Relaxed structures: Zr3Si on amorphous HfO2

The learned potential PET-MAD made the oxide and the electrode by melting and quenching. DFT then relaxed the atoms toward forces of 0.1 eV/Å.

A periodic stack of oxide and electrode (Hf42O84Si15Zr43), relaxed in r2SCAN:
184
Lattice="10.5 0 0 0 10.5 0 0 0 26.2387" pbc="T T T"
Hf 1.512 0.544 0.012
O 8.429 2.853 0.198
O 10.156 9.923 0.2
Hf 5.06 0.222 0.283
Hf 3.774 5.866 0.256
O 6.988 9.728 0.743
O 0.826 2.242 1.118
Hf 6.815 6.928 1.109
O 0.083 7.692 1.341
O 3.105 4.381 1.624
O 0.155 4.684 1.646
O 4.358 9.475 1.622
O 5.351 5.798 1.702
O 2.985 7.033 1.835
O 1.708 10.159 1.868
O 8.77 0.737 1.98
O 5.708 1.233 2.034
O 8.421 6.527 2.346
Hf 10.284 9.555 2.309
Hf 1.615 3.413 2.588
O 6.426 7.949 2.841
Hf 6.73 9.914 2.81
Hf 0.074 6.268 2.892
Hf 3.058 8.836 2.989
Hf 3.846 5.574 3.218
O 8.625 9.027 3.365
O 5.071 3.761 3.497
Hf 4.651 1.819 3.628
O 2.661 1.943 3.604
Hf 8.925 1.992 3.617
O 1.81 5.224 3.699
O 0.986 8.06 3.651
O 10.299 0.348 3.999
O 0.174 3.054 3.994
O 4.086 7.464 4.142
O 4.945 10.262 4.062
O 7.81 3.553 4.219
O 7.501 0.699 4.338
Hf 7.935 7.264 4.305
O 9.434 5.784 4.53
O 2.257 9.91 4.848
O 6.43 6.14 5.18
Hf 1.266 1.281 5.296
Hf 6.019 4.097 5.322
O 4.07 5.083 5.263
O 7.034 8.86 5.388
O 5.451 2.006 5.554
O 9.605 8.228 5.613
Hf 8.861 10.124 5.58
O 9.529 1.939 5.753
Hf 9.297 4.028 5.77
Hf 1.143 8.49 5.831
Hf 4.638 7.002 6.045
Hf 5.75 10.348 5.966
O 2.495 6.966 6.175
O 2.337 2.795 6.262
Hf 2.418 4.858 6.541
O 0.27 10.334 6.508
O 0.44 4.85 6.598
O 7.505 3.737 6.728
O 4.614 8.868 6.791
O 7.483 0.282 7.056
Zr 6.284 2.169 7.867
Si 4.822 4.76 8.145
Zr 3.054 2.249 8.248
Zr 0.82 0.353 8.524
Zr 10.475 5.422 8.566
Zr 3.844 9.571 8.635
Zr 7.645 4.729 8.654
Zr 7.38 10.175 9.137
Si 8.604 2.191 9.501
Zr 0.995 8.258 9.723
Zr 2.731 5.48 9.815
Si 5.164 0.947 10.12
Zr 0.538 2.999 10.533
Zr 5.87 6.522 10.625
Zr 8.646 7.572 10.643
Zr 5.034 3.634 10.694
Zr 2.598 0.374 11.002
Si 3.444 8.144 11
Zr 9.712 0.172 11.153
Si 0.406 5.806 11.226
Zr 8.484 4.6 11.635
Zr 7.13 1.78 11.825
Zr 5.904 9.347 11.855
Si 2.732 3.193 12.087
Zr 3.507 6.006 12.679
Zr 0.705 8.108 12.741
Si 6.096 4.744 12.993
Si 9.479 2.364 13.125
Zr 1.419 1.164 13.414
Zr 4.613 1.226 13.386
Zr 7.655 7.106 13.363
Zr 0.686 4.465 13.663
Zr 3.316 9.058 13.817
Zr 8.687 10.153 13.896
Zr 3.932 3.803 14.475
Zr 7.961 4.087 14.979
Si 0.656 9.647 15.165
Zr 5.492 6.335 15.288
Zr 5.999 9.817 15.304
Zr 10.044 7.229 15.433
Zr 2.442 6.42 15.563
Zr 10.361 1.802 15.74
Si 7.672 1.428 15.88
Zr 3.017 0.56 16.083
Si 7.517 7.886 16.178
Si 10.335 4.681 16.282
Si 3.973 8.545 16.634
Zr 2.108 3.345 16.795
Zr 5.431 2.262 16.989
Zr 8.898 9.951 17.228
Si 4.164 4.946 17.263
Si 6.596 4.605 17.467
Zr 1.315 8.675 17.674
Zr 8.649 6.181 17.902
Zr 8.853 2.805 17.973
Zr 5.673 7.214 18.344
Zr 1.501 5.752 18.464
Zr 1.355 1.143 18.571
O 5.197 1.746 19.055
O 8.069 10.483 19.241
Hf 3.849 3.293 19.435
O 10.166 5.109 19.604
O 10.072 1.994 19.831
O 7.568 7.076 19.841
O 5.624 8.982 19.809
Hf 6.194 0.362 20.094
Hf 0.795 3.562 20.344
O 2.499 4.818 20.306
O 4.95 6.547 20.296
Hf 9.734 10.427 20.328
O 2.454 2.039 20.39
O 1.346 10.07 20.715
Hf 9.085 6.318 20.949
O 4.97 3.998 21.085
O 8.18 4.551 21.28
Hf 6.204 7.789 21.349
O 9.635 8.532 21.252
O 7.018 1.669 21.424
O 4.79 0.487 21.711
Hf 3.814 5.671 21.701
Hf 1.172 8.284 21.85
Hf 2.852 0.534 21.874
Hf 6.695 3.554 22.037
O 6.99 9.605 22.09
O 9.657 0.47 22.315
O 0.62 3.465 22.341
O 2.094 6.573 22.315
O 7.802 7.164 22.607
O 10.14 6.159 22.702
O 2.842 9.148 22.661
O 4.794 7.234 22.81
O 3.164 4.448 23.23
Hf 8.788 9 23.2
Hf 9.785 2.213 23.311
Hf 6.335 0.725 23.376
O 2.435 1.481 23.504
O 7.793 2.402 23.634
O 5.29 2.55 23.587
O 0.308 8.718 23.611
O 6.873 4.802 23.665
Hf 1.214 5.183 23.693
Hf 8.57 5.947 24.223
O 9.602 4.092 24.258
Hf 3.818 8.277 24.348
O 7.99 10.392 24.379
Hf 3.48 2.915 24.523
O 5.007 9.96 24.537
O 8.855 7.843 24.947
O 2.481 6.696 25.031
O 10.351 1.586 25.095
O 1.69 3.791 25.208
Hf 6.715 3.591 25.285
O 0.047 5.952 25.336
O 2.192 9.265 25.472
O 6.435 1.492 25.623
Hf 0.453 7.952 25.612
O 4.773 4.159 25.674
O 5.037 7.327 25.793
O 7.557 5.453 26.007
O 3.398 1.4 26.103
Hf 8.377 0.767 26.215
Hf 10.326 3.692 26.179

A periodic stack of oxide and electrode (Hf42O84Si15Zr43), relaxed in r2SCAN:
184
Lattice="10.5 0 0 0 10.5 0 0 0 25.8232" pbc="T T T"
Hf 5.144 3.22 0.113
O 0.225 0.823 0.33
O 9.066 7.997 0.258
O 6.489 8.819 0.266
Hf 6.451 0.341 0.371
O 4.502 1.127 0.46
Hf 2.218 7.261 0.797
O 3.492 8.843 0.828
O 0.655 5.826 0.914
O 3.592 3.167 1.555
O 7.865 0.778 1.734
O 3.787 6.35 1.714
O 6.508 6.573 1.679
Hf 5.168 8.135 1.702
O 5.905 3.92 1.924
O 2.191 0.393 1.951
O 8.939 3.309 2.022
Hf 10.016 1.416 2.142
O 1.179 8.213 2.192
Hf 9.569 8.089 2.264
O 5.482 10.149 2.258
Hf 3.944 1.25 2.528
Hf 10.379 4.704 2.476
O 0.847 2.958 2.569
O 8.906 6.167 2.64
Hf 3.927 4.656 2.851
O 10.061 10.019 2.88
O 7.766 8.517 3.112
Hf 7.261 3.08 3.162
O 1.965 5.126 3.378
O 5.773 1.721 3.706
Hf 7.076 6.477 3.72
O 5.356 7.829 3.707
Hf 1.468 9.624 3.728
Hf 7.078 10.405 3.755
O 8.398 1.544 4.012
O 3.405 2.716 4.076
O 3.342 10.474 4.124
O 0.654 1.316 4.27
O 5.244 5.245 4.306
O 10.413 7.626 4.261
O 7.717 4.519 4.412
Hf 1.525 3.124 4.65
O 10.468 4.628 4.658
O 2.512 7.954 4.652
Hf 1.345 6.29 5.064
Hf 4.335 8.619 5.287
O 5.68 10.177 5.28
O 8.33 9.867 5.372
Hf 9.628 0.918 5.572
O 7.888 6.923 5.577
O 0.497 9.704 5.607
Hf 4.31 1.28 5.673
O 2.795 5.12 5.867
Hf 9.405 8.286 6.016
O 9.122 2.788 6.329
Hf 8.806 4.84 6.305
Hf 4.778 5.061 6.311
O 4.99 3.058 6.376
O 5.054 7.191 6.487
O 10.451 6.345 6.61
O 3.357 9.901 6.605
O 6.852 5.069 7.093
Si 2.031 2.203 7.337
Zr 1.232 10.061 7.546
Zr 6.871 7.195 7.745
Zr 10.058 2.284 8.168
Zr 4.448 2.595 8.48
Zr 4.24 10.048 8.497
Zr 10.429 6.879 8.754
Zr 9.042 9.466 9.123
Zr 6.729 4.502 9.229
Zr 6.938 1.248 9.291
Si 1.791 3.813 9.373
Si 2.147 8.63 9.561
Si 6.369 8.921 9.679
Zr 9.429 4.213 10.103
Si 5.233 6.615 10.055
Zr 1.885 1.053 10.255
Si 4.567 0.998 10.787
Zr 2.37 6.176 10.871
Zr 7.89 7.214 11.137
Zr 9.192 1.236 11.154
Zr 3.861 3.705 11.278
Si 10.317 6.195 11.547
Zr 4.05 8.856 11.504
Zr 0.721 8.81 11.751
Zr 6.446 2.558 12.006
Zr 6.71 10.058 12.151
Zr 0.795 3.495 12.284
Zr 5.133 6.057 12.735
Si 0.703 0.823 12.924
Zr 8.26 4.853 13.057
Zr 3.507 1.181 13.272
Si 2.758 7.4 13.464
Zr 9.184 9.362 13.733
Zr 8.649 1.97 14.156
Zr 2.615 4.663 14.234
Zr 0.099 6.731 14.151
Si 6.076 0.889 14.377
Zr 7.14 7.468 14.473
Zr 5.589 3.6 14.673
Si 10.339 4.198 14.911
Zr 1.654 9.562 14.893
Zr 4.689 8.898 15.036
Zr 1.321 2.049 15.529
Zr 4.601 6 15.888
Si 9.785 0.173 15.964
Si 2.082 7.185 16.126
Zr 4.079 0.989 16.216
Zr 8.226 5.521 16.308
Si 6.749 1.968 16.471
Si 3.4 3.601 16.743
Zr 7.274 9.876 16.725
Zr 9.22 2.751 17.03
Zr 10.123 8.063 16.959
Zr 1.159 5.084 17.406
Zr 3.215 9.08 17.912
Zr 5.857 4.026 17.979
Zr 5.915 6.987 18.129
Zr 0.604 0.399 18.221
O 9.283 1.845 18.861
O 7.165 10.209 18.907
Hf 3.444 1.675 19.183
Hf 8.462 5.364 19.317
O 1.52 2.032 19.453
O 5.356 2.412 19.465
O 4.325 7.833 19.508
Hf 7.344 1.601 19.616
O 4.833 5.185 19.703
O 3.914 10.324 19.735
O 1.815 5.458 19.818
O 7.095 6.892 19.898
O 7.18 3.89 19.967
Hf 5.675 9.463 20.091
O 10.04 4.171 20.236
O 0.066 0.098 20.255
O 9.625 6.952 20.397
Hf 10.378 2.176 20.626
Hf 3.431 6.368 20.585
Hf 0.068 8.806 20.936
Hf 5.3 3.746 21.095
O 6.313 0.593 21.217
O 8.542 1.624 21.292
O 3.629 2.417 21.371
Hf 0.376 5.63 21.354
O 1.654 7.445 21.394
Hf 7.69 7.131 21.791
O 6.05 8.482 21.833
O 8.862 8.805 22.015
O 3.71 4.802 22.054
O 8.777 5.395 22.25
O 0.761 2.141 22.428
O 6.191 5.599 22.505
O 3.894 7.301 22.622
O 6.33 2.977 22.697
O 0.689 9.453 22.807
Hf 7.377 1.229 22.943
O 1.234 4.654 22.927
Hf 2.564 2.999 22.951
Hf 2.079 8.058 23.401
O 0.085 7.009 23.48
O 8.761 2.72 23.636
Hf 7.656 4.359 23.579
Hf 5.326 8.729 23.709
Hf 4.511 5.623 23.8
O 7.607 7.761 23.871
O 8.951 0.206 24.087
Hf 9.527 8.76 24.075
O 3.463 9.463 24.062
O 6.201 10.475 24.07
Hf 10.45 1.741 24.325
O 2.138 1.462 24.387
O 3.816 3.773 24.459
O 2.422 6.39 24.726
Hf 0.334 5.34 24.753
O 6.164 4.876 25.021
O 8.758 5.404 25.03
O 5.212 7.144 24.96
O 0.326 3.459 25.195
O 6.71 2.178 25.348
O 1.208 8.779 25.269
Hf 7.315 6.79 25.668
Hf 2.33 10.475 25.742

A periodic stack of oxide and electrode (Hf42O84Si15Zr43), relaxed in r2SCAN:
184
Lattice="10.5 0 0 0 10.5 0 0 0 25.3055" pbc="T T T"
O 5.736 0.761 0.031
Hf 4.784 4.352 0.062
Hf 0.557 4.514 0.389
Hf 2.002 10.406 0.452
Hf 6.04 9.337 0.642
O 9.2 5.531 0.793
O 7.622 2.325 1.109
O 6.589 5.27 1.102
Hf 9.329 1.069 1.245
O 1.32 6.325 1.222
O 9.944 3.126 1.362
O 7.235 7.76 1.397
O 3.63 0.611 1.543
O 4.061 6.053 1.498
O 4.68 3.106 1.622
O 2.177 8.856 1.844
O 2.05 3.978 1.93
O 9.806 9.516 1.972
Hf 5.926 1.622 2.072
Hf 8.247 4.205 2.077
O 6.995 10.365 2.218
O 1.305 1.02 2.338
Hf 0.388 7.772 2.27
O 4.922 8.612 2.265
Hf 5.821 6.728 2.522
Hf 2.982 2.362 2.736
Hf 3.575 9.745 3.193
O 9.139 1.115 3.331
Hf 2.756 5.503 3.257
Hf 8.245 9.297 3.441
O 6.879 2.848 3.502
O 9.276 7.439 3.462
O 9.51 4.751 3.598
O 6.918 5.335 3.582
O 4.631 1.078 3.699
O 1.52 7.095 3.798
O 4.013 3.829 3.966
O 4.411 6.428 4.118
Hf 0.538 0.72 4.207
O 6.866 7.854 4.192
O 1.903 9.682 4.435
O 2.067 2.036 4.53
O 1.764 4.653 4.853
Hf 8.222 6.342 4.921
O 4.613 9.318 4.875
O 9.843 9.548 4.887
O 7.32 0.077 4.957
Hf 8.099 2.066 5.009
Hf 5.797 4.214 5.061
O 10.105 2.237 5.392
Hf 10.376 4.406 5.442
O 8.201 4.176 5.645
Hf 1.135 8.175 5.653
Hf 5.318 0.461 5.814
Hf 4.976 7.573 5.779
O 6.234 2.405 6.031
O 10.301 6.393 6
O 6.4 6.025 6.074
Hf 2.676 3.195 6.171
O 2.967 7.656 6.3
O 3.694 1.438 6.516
O 4.289 4.396 6.482
Zr 8.455 9.657 6.622
O 0.788 3.63 7.163
Zr 10.026 1.79 7.586
Si 0.48 9.639 7.983
Zr 7.075 6.863 8.051
Si 6.067 9.63 8.068
Zr 6.862 1.867 8.218
Zr 10.171 7.023 8.251
Zr 2.927 0.799 8.378
Zr 4.154 5.078 8.431
Zr 3.461 8.193 8.41
Zr 1.472 3.549 9.311
Si 8.71 5.236 9.655
Si 2.071 6.247 9.717
Zr 8.539 9.927 9.683
Si 0.543 0.985 9.886
Si 4.454 2.834 9.919
Si 6.037 8.115 10.157
Zr 5.376 0.226 10.604
Zr 8.829 2.673 10.588
Zr 6.105 5.362 10.617
Zr 1.242 8.838 10.575
Zr 8.673 7.439 11.363
Zr 2.812 1.242 11.482
Zr 0.241 5.574 11.684
Zr 3.763 7.498 11.669
Zr 3.156 4.476 11.82
Si 0.768 2.879 12.12
Zr 10.208 0.071 12.253
Si 7.633 0.77 12.265
Zr 6.003 2.977 12.337
Si 8.026 4.864 12.505
Zr 6.521 8.834 12.729
Si 3.811 9.861 13.089
Zr 9.085 2.628 13.738
Zr 5.779 6.106 13.722
Zr 1.255 8.377 13.753
Si 3.012 6.182 14.039
Zr 1.845 1.191 14.282
Zr 8.954 6.639 14.54
Zr 5.942 0.73 14.583
Zr 3.999 3.285 14.632
Zr 1.04 4.407 14.71
Zr 9.064 10.14 14.853
Zr 6.992 3.997 15.347
Zr 3.964 8.444 15.339
Si 6.816 8.499 15.337
Si 10.435 2.135 16.134
Si 3.71 0.724 16.315
Zr 4.089 5.315 16.419
Zr 1.128 6.97 16.778
Zr 1.039 10.268 16.905
Zr 9.481 4.766 17.077
Zr 6.688 6.414 17.082
Zr 2.33 2.971 17.218
Zr 8.104 1.308 17.259
Zr 5.399 2.556 17.399
Zr 8.873 8.262 17.38
Zr 5.798 9.711 17.587
O 3.825 4.605 18.47
O 4.191 8.685 18.744
O 0.656 0.053 18.994
O 1.887 6.975 19.024
O 9.651 4.004 19.167
O 6.166 6.152 19.169
O 8.439 1.456 19.325
O 1.734 3.167 19.305
Hf 4.012 6.668 19.306
O 5.971 3.011 19.419
Hf 10.457 1.957 19.478
Hf 1.017 5.09 19.546
O 9.052 8.557 19.534
Hf 7.562 4.529 19.559
Hf 0.602 8.616 19.636
O 6.299 9.968 19.888
Hf 7.227 7.784 20.09
Hf 3.981 3.476 20.242
Hf 4.275 9.764 20.48
O 4.404 1.327 20.688
Hf 6.808 1.424 20.691
O 2.823 5.301 20.747
O 8.167 6.034 20.88
O 4.928 7.716 20.949
O 2.272 9.408 20.877
O 7.776 3.315 21.23
O 5.238 4.673 21.274
O 0.205 1.858 21.365
O 0.403 4.922 21.489
O 0.305 7.77 21.591
O 2.904 2.992 21.991
O 7.255 8.309 22.008
O 7.616 0.516 22.393
O 5.897 2.235 22.53
Hf 9.692 6.227 22.476
O 4.644 9.906 22.534
Hf 6.651 4.335 22.599
Hf 2.099 4.764 22.742
Hf 1.566 8.952 22.734
Hf 3.954 1.534 22.946
O 10.325 10.071 22.917
Hf 5.171 7.955 23.005
O 3.032 7.448 23.084
Hf 0.252 1.65 23.324
Hf 8.444 9.389 23.311
O 8.293 5.214 23.482
O 2.308 0.405 23.641
O 5.819 6.06 23.827
O 0.676 5.805 23.895
O 9.049 2.318 23.971
O 9.163 7.581 23.983
O 1.148 3.353 24.069
Hf 7.188 1.686 24.172
O 6.763 8.431 24.318
O 3.958 2.761 24.424
O 6.442 3.589 24.468
O 3.152 5.265 24.477
O 1.463 8.655 24.796
Hf 7.647 6.512 24.964
O 4.367 8.457 25.022
O 8.207 10.479 25.057
Hf 2.827 7.159 25.217
O 0.359 0.851 25.293

A periodic stack of oxide and electrode (Hf42O84Si15Zr43), relaxed in r2SCAN:
184
Lattice="10.5 0 0 0 10.5 0 0 0 25.6902" pbc="T T T"
O 8.986 8.179 0.018
Hf 3.326 1.878 0.11
Hf 5.487 4.251 0.082
Hf 2.945 7.196 0.201
Hf 7.173 7.089 0.544
O 1.396 1.314 0.726
O 8.852 5.814 0.905
O 7.247 10.038 0.877
O 2.925 9.192 0.996
O 9.177 2.897 1.218
O 1.071 6.754 1.167
O 5.328 7.792 1.341
O 4.157 3.403 1.388
Hf 7.535 1.594 1.511
Hf 5.029 9.815 1.563
O 6.367 5.407 1.665
O 0.537 9.499 1.685
O 3.387 6.157 1.873
Hf 9.087 9.389 1.971
O 3.601 1.095 2.083
Hf 8.341 4.497 2.321
O 7.784 7.841 2.465
O 6.082 0.596 2.735
O 7.026 3.048 2.778
Hf 2.134 10.233 2.767
O 8.831 0.698 2.881
O 1.782 4 2.885
Hf 1.584 5.958 2.935
Hf 4.983 6.186 3.061
Hf 3.517 2.873 3.289
O 4.088 9.56 3.5
O 9.713 4.116 3.746
O 1.8 1.444 3.79
O 4.903 4.382 3.837
O 9.419 9.025 4.031
O 7.564 5.522 4.118
O 3.026 6.406 4.344
O 1.72 8.963 4.326
O 0.275 6.489 4.383
O 5.525 7.466 4.496
Hf 7.552 7.781 4.471
Hf 0.724 2.969 4.557
Hf 5.571 0.303 4.678
O 4.67 2.104 4.866
Hf 8.819 0.371 5.006
Hf 6.441 3.473 5.007
O 7.183 1.595 5.1
O 7.133 9.601 5.144
O 2.595 3.583 5.261
Hf 3.484 8.307 5.254
Hf 9.195 5.308 5.476
O 10.005 1.857 5.652
Hf 0.246 8.256 5.651
O 8.774 7.195 5.932
O 0.351 4.332 6.116
O 4.485 9.853 6.093
O 7.95 3.946 6.296
Hf 2.215 5.426 6.309
O 9.716 9.781 6.535
O 3.579 6.959 6.854
Zr 3.861 2.928 6.951
O 0.745 6.857 7.08
Zr 10.23 3.037 7.792
Zr 4.03 0.008 7.992
Zr 7.021 3.663 8.298
Zr 4.589 5.679 8.341
Zr 2.409 8.137 8.314
Zr 9.629 10.186 8.644
Si 2.149 4.219 8.821
Zr 0.205 6.284 9.076
Si 7.213 6.368 9.084
Zr 6.675 0.59 9.369
Zr 1.612 1.303 9.395
Zr 4.29 2.978 9.928
Zr 5.377 8.277 9.917
Si 8.972 2.091 9.978
Zr 8.654 4.766 10.689
Zr 1.001 8.974 10.836
Zr 0.771 3.532 11.087
Zr 2.869 6.403 11.126
Zr 8.417 7.986 11.071
Zr 3.983 0.117 11.267
Zr 5.848 5.426 11.417
Zr 6.598 2.434 11.561
Si 0.16 6.351 11.75
Si 6.601 10.04 11.929
Zr 9.221 0.264 12.065
Zr 5.327 7.87 12.974
Zr 1.393 1.114 13.081
Zr 3.872 3.154 13.052
Si 8.218 6.246 13.233
Si 2.587 9.092 13.184
Zr 8.99 3.279 13.453
Si 3.858 5.728 13.654
Zr 10.453 8.216 13.798
Zr 1.171 4.738 13.861
Zr 6.744 1.435 14.111
Zr 4.25 0.23 14.644
Zr 7.436 8.57 14.692
Zr 6.226 5.057 14.858
Si 2.407 2.357 15.236
Zr 9.154 0.369 15.473
Zr 3.659 7.84 15.451
Si 4.802 2.8 15.715
Zr 9.299 5.434 15.743
Zr 1.471 10.197 15.872
Si 1.082 6.982 15.956
Si 8.071 2.935 16.087
Zr 3.001 4.848 16.252
Zr 0.318 2.68 16.786
Zr 6.221 0.791 16.883
Si 7.415 6.569 17.102
Si 4.986 6.251 17.178
Zr 9.539 8.39 17.179
Si 3.733 9.995 17.363
Zr 6.199 3.911 17.87
Zr 3.258 2.116 17.951
Zr 5.903 8.548 18.115
Zr 2.351 7.836 18.242
O 0.993 2.414 18.833
O 0.275 8.621 18.943
Hf 0.988 0.169 19.107
O 5.503 1.965 19.15
Hf 7.676 1.501 19.376
O 7.85 3.461 19.36
Hf 4.007 5.743 19.6
O 3.253 3.732 19.686
O 1.814 5.909 19.65
O 9.4 0.607 19.84
O 4.039 7.766 19.834
O 5.683 4.644 20.02
O 6.33 9.506 20.003
O 2.921 0.939 20.07
Hf 0.028 6.906 20.079
O 8.482 7.194 20.264
Hf 1.28 3.844 20.395
Hf 4.158 9.728 20.372
O 9.877 4.982 20.546
Hf 7.666 5.18 20.521
Hf 4.592 2.656 20.883
O 0.796 0.022 21.203
Hf 7.338 8.447 21.371
O 7.594 1.518 21.5
O 0.12 2.654 21.6
O 0.731 7.745 21.624
O 6.655 6.553 21.847
Hf 9.598 0.916 21.9
O 4.519 0.806 22.012
O 2.791 2.858 22.015
O 2.983 9.352 22.131
O 7.947 4.186 22.225
Hf 2.208 0.867 22.305
O 1.329 4.874 22.274
O 5.525 8.711 22.312
O 5.519 3.443 22.392
O 3.724 6.129 22.351
O 8.598 9.547 22.587
Hf 9.857 4.422 22.813
Hf 2.204 7.528 22.821
Hf 7.028 2.494 23.242
O 9.555 6.337 23.348
Hf 5.421 6.808 23.438
Hf 2.887 4.39 23.597
O 0.499 0.715 23.651
O 9.07 2.362 23.676
Hf 4.748 10.046 23.672
O 6.643 0.521 23.827
O 2.849 0.372 24.258
O 3.9 8.131 24.258
O 1.853 6.056 24.444
O 4.339 3.082 24.523
O 1.162 8.291 24.522
O 6.578 8.307 24.584
Hf 8.024 9.741 24.564
O 1.841 3.075 24.749
O 10.212 4.396 24.84
O 6.64 5.73 24.751
O 4.181 5.627 24.919
Hf 10.286 6.451 25.166
Hf 10.393 2.434 25.305
Hf 1.056 10.092 25.351
O 6.853 2.773 25.482
O 4.849 0.402 25.615
O 9.478 0.325 25.671

A periodic stack of oxide and electrode (Hf42O84Si15Zr43), relaxed in r2SCAN:
184
Lattice="10.5 0 0 0 10.5 0 0 0 25.8983" pbc="T T T"
Hf 6.205 4.13 0.027
Hf 1.246 1.654 0.054
Hf 2.483 4.679 0.461
O 7.918 5.477 0.599
Hf 10.49 8.853 0.68
Hf 7.944 1.386 0.781
O 9.916 2.208 0.777
O 6.064 2.309 0.986
O 0.235 5.046 1.005
O 1.443 10.35 0.986
O 9.181 10.171 1.367
O 1.933 2.864 1.671
O 6.82 7.603 1.769
O 4.15 9.844 1.837
O 1.452 7.995 1.915
O 5.826 4.825 1.967
O 9.549 7.567 2.049
O 6.843 10.475 2.013
O 2.539 5.708 2.101
O 8.023 3.005 2.31
Hf 10.018 3.28 2.557
Hf 7.5 5.82 2.607
Hf 0.664 6.211 2.684
Hf 8.123 8.96 2.77
Hf 2.405 9.481 2.868
O 4.377 1.744 2.979
Hf 5.963 3.081 3.052
O 9.333 5.111 3.227
Hf 5.397 0.055 3.413
O 1.832 0.802 3.511
Hf 2.665 2.678 3.673
O 1.173 4.201 3.709
O 9.844 2.064 4.083
O 7.889 7.205 4.099
O 9.314 9.701 4.213
O 6.71 1.649 4.313
O 4.371 3.799 4.298
O 3.992 9.235 4.258
O 7.032 4.666 4.487
O 1.298 8.996 4.546
O 6.598 9.328 4.473
O 0.283 6.356 4.906
Hf 0.414 0.425 4.992
Hf 8.679 5.936 5.413
O 1.677 2.388 5.541
Hf 8.157 2.499 5.577
Hf 1.034 4.51 5.76
Hf 8.04 9.417 5.884
O 9.487 4.101 6.049
Hf 4.708 8.486 6.022
O 9.091 0.745 6.061
Hf 5.081 4.452 6.077
Hf 0.848 7.909 6.249
O 4.722 6.432 6.316
O 2.975 4.447 6.397
O 9.209 7.787 6.371
O 6.585 3.205 6.602
O 2.865 8.201 6.89
O 6.62 8.269 6.918
O 0.693 10.028 6.857
Si 4.397 0.674 7.239
Zr 2.505 2.69 7.697
Zr 2.966 6.118 7.743
Zr 9.461 0.667 8.137
Zr 8.302 7.287 8.355
Zr 6.689 2.312 8.515
Zr 9.834 3.94 8.474
Zr 6.183 9.647 8.508
Zr 2.215 9.66 8.529
Si 0.654 7.037 8.985
Si 7.346 4.887 9.397
Zr 4.525 4.413 9.913
Zr 4.248 1.233 10.073
Si 1.617 4.437 10.051
Zr 1.125 1.621 10.299
Zr 9.924 9.172 10.342
Si 4.271 8.9 10.414
Si 8.817 1.855 10.452
Zr 6.328 7.037 10.806
Zr 9.587 6.096 10.982
Zr 6.963 10.269 11.182
Zr 2.493 6.79 11.268
Zr 6.753 2.983 11.907
Zr 2.328 10.133 12.216
Zr 3.075 3.232 12.346
Zr 10.233 3.573 12.336
Si 0.362 8.083 12.562
Zr 9.63 0.663 12.832
Si 4.786 1.038 12.754
Zr 5.215 5.374 12.917
Si 8.091 5.239 13.106
Zr 4.98 8.401 13.135
Zr 8.152 8.137 13.267
Si 2.378 7.817 14.019
Zr 6.979 0.664 14.183
Zr 0.05 5.88 14.275
Zr 1.238 2.129 14.866
Zr 3.023 5.19 14.941
Zr 4.819 2.747 14.974
Zr 0.311 9.399 14.968
Zr 3.752 10.259 15.1
Zr 8.537 3.325 15.218
Zr 6.728 6.086 15.47
Si 9.086 0.746 15.809
Si 4.342 7.596 15.763
Si 9.216 7.461 15.954
Zr 6.971 8.911 16.21
Si 0.832 4.331 16.597
Zr 1.621 7.487 16.852
Si 1.848 10.445 17.012
Zr 6.892 1.07 17.389
Zr 6.138 4.058 17.431
Zr 2.944 2.501 17.639
Zr 9.045 5.447 17.658
Zr 10.374 1.897 17.874
Zr 9.799 9.321 17.905
Zr 3.929 5.908 17.965
Zr 4.463 9.157 17.999
O 7.355 4.862 18.922
O 3.065 4.312 19.164
O 9.687 3.212 19.409
O 4.934 7.308 19.404
Hf 7.11 7.696 19.438
O 10.239 0.327 19.477
Hf 0.921 4.413 19.514
O 7.392 1.254 19.576
O 9.929 5.793 19.612
O 3.253 1.653 19.656
Hf 1.966 10.47 19.7
O 9.082 8.498 19.854
Hf 7.76 3.259 20.037
O 4.089 9.861 20.051
O 5.538 3.017 20.231
Hf 0.41 7.42 20.203
O 2.157 8.511 20.432
O 6.647 9.391 20.397
Hf 5.414 0.883 20.464
Hf 8.495 10.344 20.761
Hf 3.566 3.245 20.892
O 1.406 3.116 21.139
O 1.588 5.812 21.05
O 7.39 6.613 21.109
Hf 4.026 8.033 21.111
O 1.382 0.261 21.685
O 9.151 1.567 21.759
O 7.608 3.93 21.914
O 6.769 0.861 22.123
O 4.166 1.673 22.074
O 0.185 8.14 22.118
O 4.812 6.38 22.341
Hf 0.452 1.947 22.445
O 4.87 9.037 22.635
O 8.53 9.459 22.621
Hf 6.735 5.694 22.673
O 3.229 3.98 22.836
O 2.684 7.567 22.756
Hf 1.971 5.616 23.05
Hf 1.551 9.34 23.199
Hf 7.821 2.366 23.375
Hf 9.264 7.683 23.52
Hf 6.632 9.816 23.512
O 9.726 3.15 23.577
O 7.031 7.73 23.552
O 6.026 3.435 23.825
O 0.193 5.903 23.86
Hf 4.25 2.491 23.971
O 8.309 5.77 24.016
O 0.886 0.783 24.095
Hf 4.32 7.446 24.127
O 5.309 0.727 24.4
O 0.402 8.592 24.589
O 7.832 0.705 24.718
O 3.056 9.132 24.674
O 5.667 5.977 24.905
O 2.888 6.134 24.866
O 1.273 3.633 24.987
Hf 9.711 4.53 25.096
O 7.995 3.223 25.322
O 5.585 8.74 25.317
O 3.171 1.462 25.377
O 8.758 8.211 25.433
O 4.173 3.831 25.671
Hf 7.082 7.224 25.703
Hf 4.193 10.277 25.781
